Relaxed point defects in Zr3P4Cu2 (R-3m)

Each is one defect in a periodic cell, named by the atoms that it adds and removes. Nearby atoms may have rearranged, and its site needn't be the most stable one. Unless it was free, the lattice is the bulk crystal's, which may come from another functional.

One Cu vacancy (Cu13P28Zr21), relaxed in r2SCAN:
62
Lattice="9.4115 -3.2603 0 -7.5292 -6.5205 0 0 -4.347 -12.3217" pbc="T T T"
Zr -3.765 -10.874 -12.314
Zr 0 -10.866 -12.317
Zr 3.76 -10.866 -12.316
Zr -1.881 -7.605 -12.319
Zr 1.886 -7.607 -12.314
Zr 5.641 -7.605 -12.316
Zr 0.006 -4.349 -12.318
P -5.648 -9.783 -10.787
P -1.882 -9.78 -10.787
P 1.882 -9.777 -10.784
P 5.644 -9.78 -10.788
P 0.002 -6.525 -10.785
P 3.759 -6.522 -10.783
P 7.528 -6.522 -10.795
Zr 1.872 -11.957 -9.275
Zr -3.767 -8.694 -9.28
Zr -0.001 -8.71 -9.262
Zr 3.774 -8.686 -9.264
Zr -1.878 -5.425 -9.273
Zr 1.87 -5.428 -9.263
Zr 5.651 -5.443 -9.274
P -0.003 -10.95 -7.705
P -5.64 -7.599 -7.695
P -1.881 -7.623 -7.694
P 1.88 -7.61 -7.688
P 5.714 -7.57 -7.705
P -0.072 -4.31 -7.705
P 3.748 -4.346 -7.695
Cu -1.864 -9.815 -7.012
Cu 1.852 -9.806 -7.012
Cu -3.75 -6.489 -7.013
Cu -0.007 -6.489 -7.012
Cu 3.794 -6.536 -7.012
Cu 1.841 -3.264 -7.014
Cu 0.002 -10.888 -5.345
Cu -5.645 -7.604 -5.315
Cu -1.879 -7.606 -5.314
Cu 1.884 -7.605 -5.312
Cu 5.669 -7.594 -5.346
Cu -0.017 -4.332 -5.346
Cu 3.767 -4.346 -5.314
P -1.875 -9.781 -4.621
P 1.879 -9.781 -4.62
P -3.763 -6.513 -4.621
P 0.003 -6.512 -4.621
P 3.772 -6.523 -4.621
P 7.531 -6.518 -4.646
P 1.881 -3.261 -4.622
Zr -1.882 -5.412 -3.054
Zr 5.666 -5.444 -3.055
Zr -0.015 -2.184 -3.054
Zr -3.763 -8.694 -3.036
Zr 0.002 -8.699 -3.039
Zr 3.771 -8.691 -3.039
Zr 1.878 -5.431 -3.039
P -5.65 -7.612 -1.533
P -1.881 -7.599 -1.533
P 1.883 -7.607 -1.528
P 3.772 -4.351 -1.533
P -3.764 -4.347 -1.525
P 0.002 -4.346 -1.527
P 7.53 -4.346 -1.528
